Relaxed crystal structures

Bi3Se4 (R-3m), relaxed in optB88-vdW:
{"group": "R-3m", "cell": {"a": 4.364, "c": 37.87}, "sites": [["Bi", "3a", 0, 0, 0], ["Bi", "6c", 0, 0, 0.4291], ["Se", "6c", 0, 0, 0.1331], ["Se", "6c", 0, 0, 0.2899]]}

Sn3Se4 (R-3m), relaxed in r2SCAN+rVV10:
{"group": "R-3m", "cell": {"a": 4.061, "c": 38.572}, "sites": [["Sn", "3a", 0, 0, 0], ["Sn", "6c", 0, 0, 0.4266], ["Se", "6c", 0, 0, 0.1307], ["Se", "6c", 0, 0, 0.2906]]}
